Relaxed structures: Fm-3m PbS(100) on C2/m Ga4GeO8(001)

4 cells of PbS(100) on 4 of Ga4GeO8(001), with [001] along [010]; the film is strained by +2.5% and +1.2% in the plane and −0.4% along its normal. The learned potential PET-MAD placed the film on the substrate, for up to three pairs of terminations. DFT then relaxed up to 6 Å on each side of the interface, with the rest of the substrate held and the rest of the film rigid, and the same atoms of each slab alone.

The interface (48 Ga, 12 Ge, 96 O, 32 Pb and 32 S atoms), relaxed in r2SCAN+rVV10:
220
Lattice="-6.0142 0 0 0 -12.1829 0 0 0 60.48" pbc="T T F"
O -4.508 -10.882 7.602
O -1.501 -10.882 7.602
O -6.012 -4.791 7.602
O -3.004 -4.791 7.602
O -4.51 -7.479 8.307
O -1.503 -7.479 8.307
O -6.013 -1.388 8.307
O -3.006 -1.388 8.307
Ga -6.013 -6.34 8.514
Ga -3.006 -6.34 8.514
Ga -4.51 -0.248 8.514
Ga -1.502 -0.248 8.514
Ga -4.51 -9.4 8.627
Ga -1.503 -9.4 8.627
Ga -6.014 -3.309 8.627
Ga -3.006 -3.309 8.627
O -3.007 -9.536 9.688
O 0 -9.536 9.688
O -4.51 -3.444 9.688
O -1.503 -3.444 9.688
O -4.511 -11.796 10.36
O -1.504 -11.796 10.36
O -3.008 -5.704 10.36
O -0.001 -5.704 10.36
Ge -3.007 -10.788 11.108
Ge 0 -10.788 11.108
Ge -4.511 -4.696 11.108
Ge -1.504 -4.696 11.108
O -4.511 -9.745 11.717
O -1.504 -9.745 11.717
O -3.007 -3.654 11.717
O 0 -3.654 11.717
O -3.007 -11.597 12.769
O 0 -11.597 12.769
O -4.511 -5.506 12.769
O -1.504 -5.506 12.769
Ga -4.511 -8.833 13.275
Ga -1.504 -8.833 13.275
Ga -3.007 -2.742 13.275
Ga 0 -2.742 13.275
O -3.007 -7.819 13.454
O 0 -7.819 13.454
O -4.511 -1.728 13.454
O -1.504 -1.728 13.454
Ga -4.511 -12.016 13.886
Ga -1.504 -12.016 13.886
Ga -3.007 -5.924 13.886
Ga 0 -5.924 13.886
O -4.511 -10.098 14.66
O -1.504 -10.098 14.66
O -3.007 -4.006 14.66
O 0 -4.006 14.66
O -4.511 -6.139 15.244
O -1.504 -6.139 15.244
O -3.007 -0.048 15.244
O 0 -0.048 15.244
Ga -3.007 -10.313 16.018
Ga 0 -10.313 16.018
Ga -4.511 -4.221 16.018
Ga -1.504 -4.221 16.018
O -3.007 -8.418 16.45
O 0 -8.418 16.45
O -4.511 -2.326 16.45
O -1.504 -2.326 16.45
Ga -4.511 -7.403 16.629
Ga -1.504 -7.403 16.629
Ga -3.007 -1.312 16.629
Ga 0 -1.312 16.629
O -4.511 -10.731 17.135
O -1.504 -10.731 17.135
O -3.007 -4.64 17.135
O 0 -4.64 17.135
O -4.511 -6.533 18.255
O -1.504 -6.533 18.255
O -3.007 -0.442 18.255
O 0 -0.442 18.255
Ge -4.511 -11.504 18.796
Ge -1.504 -11.504 18.796
Ge -3.007 -5.412 18.796
Ge 0 -5.412 18.796
O -3.007 -10.383 19.337
O 0 -10.383 19.337
O -4.511 -4.292 19.337
O -1.504 -4.292 19.337
O -3.007 -6.185 20.457
O 0 -6.185 20.457
O -4.511 -0.093 20.457
O -1.504 -0.093 20.457
Ga -3.007 -9.513 20.963
Ga 0 -9.513 20.963
Ga -4.511 -3.421 20.963
Ga -1.504 -3.421 20.963
O -4.511 -8.498 21.142
O -1.504 -8.498 21.142
O -3.007 -2.407 21.142
O 0 -2.407 21.142
Ga -4.511 -6.603 21.574
Ga -1.504 -6.603 21.574
Ga -3.007 -0.512 21.574
Ga 0 -0.512 21.574
O -3.007 -10.777 22.348
O 0 -10.777 22.348
O -4.511 -4.685 22.348
O -1.504 -4.685 22.348
O -3.007 -6.818 22.932
O 0 -6.818 22.932
O -4.511 -0.727 22.932
O -1.504 -0.727 22.932
Ga -4.511 -10.992 23.706
Ga -1.504 -10.992 23.706
Ga -3.007 -4.9 23.706
Ga 0 -4.9 23.706
O -4.511 -9.097 24.138
O -1.504 -9.097 24.138
O -3.007 -3.005 24.138
O 0 -3.005 24.138
Ga -3.007 -8.083 24.317
Ga 0 -8.083 24.317
Ga -4.511 -1.991 24.317
Ga -1.504 -1.991 24.317
O -2.991 -11.381 24.834
O -0.011 -11.379 24.838
O -4.513 -5.277 24.838
O -1.506 -5.281 24.854
O -3.007 -7.181 25.912
O -0.01 -7.183 25.914
O -4.506 -1.084 25.877
O -1.493 -1.134 25.941
Ge -4.517 -6.075 26.476
Ge -1.511 -6.101 26.512
Ge -5.989 -0.006 26.475
Ge -3.016 -0.004 26.469
O -4.504 -11.094 27.023
O -3.02 -5.012 27.131
O -0.005 -5.014 27.125
O -1.501 -11.22 27.191
O -4.519 -7.073 28.025
O -5.87 -1.036 28.049
O -3.111 -1.038 28.026
O -1.52 -7.045 28.131
Ga -4.522 -10.153 28.625
O -0.101 -9.286 28.845
Ga -3.029 -4.228 28.843
Ga -0.007 -4.231 28.838
Ga -1.489 -1.314 28.795
O -2.935 -9.274 28.867
Ga -1.519 -10.448 28.968
O -1.515 -3.158 29.004
O -4.528 -3.208 29.141
Ga -5.968 -7.362 29.153
Ga -3.084 -7.348 29.172
Ga -4.463 -1.073 29.347
O -1.49 -12.038 29.926
O -4.515 -11.445 29.888
O -2.937 -5.626 30.015
O -0.064 -5.636 29.992
S -4.577 -7.862 31.088
S -4.084 -1.464 31.634
Pb -1.473 -6.148 31.759
Pb -4.511 -10.394 32.022
S -1.807 -9.92 32.183
Pb -1.364 -0.436 32.185
Pb -4.464 -4.023 32.265
S -1.158 -3.589 32.303
Pb -1.587 -9.613 34.981
S -1.639 -6.583 35.148
Pb -1.485 -3.613 35.112
S -4.437 -3.421 35.081
S -4.518 -9.528 35.176
Pb -4.462 -6.777 35.224
Pb -4.454 -0.59 35.225
S -1.674 -0.497 35.194
Pb -4.535 -9.673 38.059
S -1.527 -9.673 38.059
S -4.535 -6.628 38.059
Pb -1.527 -6.628 38.059
Pb -4.535 -3.582 38.059
S -1.527 -3.582 38.059
S -4.535 -0.536 38.059
Pb -1.527 -0.536 38.059
S -4.535 -9.673 41.02
Pb -1.527 -9.673 41.02
Pb -4.535 -6.628 41.02
S -1.527 -6.628 41.02
S -4.535 -3.582 41.02
Pb -1.527 -3.582 41.02
Pb -4.535 -0.536 41.02
S -1.527 -0.536 41.02
Pb -4.535 -9.673 43.982
S -1.527 -9.673 43.982
S -4.535 -6.628 43.982
Pb -1.527 -6.628 43.982
Pb -4.535 -3.582 43.982
S -1.527 -3.582 43.982
S -4.535 -0.536 43.982
Pb -1.527 -0.536 43.982
S -4.535 -9.673 46.943
Pb -1.527 -9.673 46.943
Pb -4.535 -6.628 46.943
S -1.527 -6.628 46.943
S -4.535 -3.582 46.943
Pb -1.527 -3.582 46.943
Pb -4.535 -0.536 46.943
S -1.527 -0.536 46.943
Pb -4.529 -9.686 50.044
Pb -1.522 -6.641 50.044
Pb -4.529 -3.595 50.044
Pb -1.522 -0.549 50.044
S -1.515 -9.707 50.084
S -4.522 -6.662 50.084
S -1.515 -3.616 50.084
S -4.522 -0.57 50.084
S -4.503 -9.78 52.806
Pb -1.545 -9.565 52.844
S -1.496 -6.734 52.806
Pb -4.553 -6.519 52.844
S -4.503 -3.688 52.806
Pb -1.545 -3.473 52.844
S -1.496 -0.642 52.806
Pb -4.553 -0.428 52.844

The strained slab of Fm-3m PbS(100) alone (32 Pb and 32 S atoms), relaxed in r2SCAN+rVV10:
64
Lattice="-6.0142 0 0 0 -12.1829 0 0 0 34.56" pbc="T T F"
S -1.53 -9.872 6.981
Pb -4.493 -9.847 6.964
S -4.433 -6.574 6.981
Pb -1.565 -6.598 6.962
Pb -4.572 -3.753 6.962
S -1.431 -3.781 6.981
S -4.473 -0.483 6.981
Pb -1.558 -0.503 6.962
S -4.512 -9.714 9.729
S -1.48 -6.733 9.731
S -4.492 -3.623 9.73
S -1.493 -0.642 9.729
Pb -1.498 -9.727 9.756
Pb -4.511 -6.709 9.757
Pb -1.502 -3.637 9.757
Pb -4.515 -0.619 9.757
Pb -4.511 -9.738 12.835
S -1.504 -9.738 12.835
S -4.511 -6.692 12.835
Pb -1.504 -6.692 12.835
Pb -4.511 -3.647 12.835
S -1.504 -3.647 12.835
S -4.511 -0.601 12.835
Pb -1.504 -0.601 12.835
S -4.511 -9.738 15.796
Pb -1.504 -9.738 15.796
Pb -4.511 -6.692 15.796
S -1.504 -6.692 15.796
S -4.511 -3.647 15.796
Pb -1.504 -3.647 15.796
Pb -4.511 -0.601 15.796
S -1.504 -0.601 15.796
Pb -4.511 -9.738 18.758
S -1.504 -9.738 18.758
S -4.511 -6.692 18.758
Pb -1.504 -6.692 18.758
Pb -4.511 -3.647 18.758
S -1.504 -3.647 18.758
S -4.511 -0.601 18.758
Pb -1.504 -0.601 18.758
S -4.511 -9.738 21.719
Pb -1.504 -9.738 21.719
Pb -4.511 -6.692 21.719
S -1.504 -6.692 21.719
S -4.511 -3.647 21.719
Pb -1.504 -3.647 21.719
Pb -4.511 -0.601 21.719
S -1.504 -0.601 21.719
Pb -4.505 -9.751 24.821
Pb -1.498 -6.705 24.821
Pb -4.505 -3.66 24.821
Pb -1.498 -0.614 24.821
S -1.491 -9.772 24.861
S -4.499 -6.726 24.861
S -1.491 -3.681 24.861
S -4.499 -0.635 24.861
S -4.479 -9.845 27.582
Pb -1.522 -9.63 27.62
S -1.472 -6.799 27.582
Pb -4.529 -6.584 27.62
S -4.479 -3.753 27.582
Pb -1.522 -3.538 27.62
S -1.472 -0.707 27.582
Pb -4.529 -0.492 27.62
